Computed properties of Cu3PSb (Pmm2)

This crystal was modelled from Cu3PAs (Pmm2; itself a randomly generated crystal) by replacing As by Sb.

VASP relaxed the cell in PBEsol, with PBE PAW potentials (P, Cu, Sb), a 500 eV cutoff, Gaussian smearing of 0.1 eV. A copy was also relaxed with the machine-learned potential PET-OMat-S.

Computing times, on virtual CPUs of a shared server
Method | k-points | One run
PBEsol (VASP) | 10×10×7 | not given
SCAN (GPAW) | 10×10×7 | 4 min on 8 CPUs
PET-OMat-S | n/a | under 1 s on 1 CPU
One run is the wall time to compute the 5-atom cell from scratch, at fixed geometry with those k-points, plus any analysis of its bands, orbitals and charges, which differs between methods.

The cell's proportions changed by 53% as it relaxed. A machine-learned potential finds that this structure, once disturbed, distorts and gains at least 28 meV per atom. The density of states is a broadened average over interpolated bands, and can be 20% or more from the value at the Fermi level itself. The formation energy's elemental references include orthorhombic P.

{"space_group": "Pmm2 (No. 25)", "abc_angstrom": [3.128, 3.878, 6.804], "angles": [90, 90, 90], "sites": [["P", "1c", 0.5, 0, 0.6132], ["Cu", "1d", 0.5, 0.5, 0.8008], ["Cu", "1a", 0, 0, 0.8728], ["Cu", "1d", 0.5, 0.5, 0.4372], ["Sb", "1b", 0, 0.5, 0.132]]}

At 0 K, local-orbital PBE in the program SIESTA finds no imaginary vibration at the zone centre, though PET-OMat-S finds it unstable, with imaginary vibration in a supercell of 80 atoms (down to 95i cm⁻¹). In PBEsol it is unstable against its elements.

Formation energy (eV/atom): PBEsol gives 0.064, PET-OMat-S gives 0.078
Volume per atom (Å³): PBEsol gives 16.50, PET-OMat-S gives 17.16
Bulk modulus (GPa): PET-OMat-S gives 77
Density of states at E_F (states/eV per atom): PBEsol gives 0.34

It has no band gap in PBEsol. With 14×13×9 k-points in place of 10×10×7, PBEsol gives a density of states at E_F of 0.38 states/eV per atom.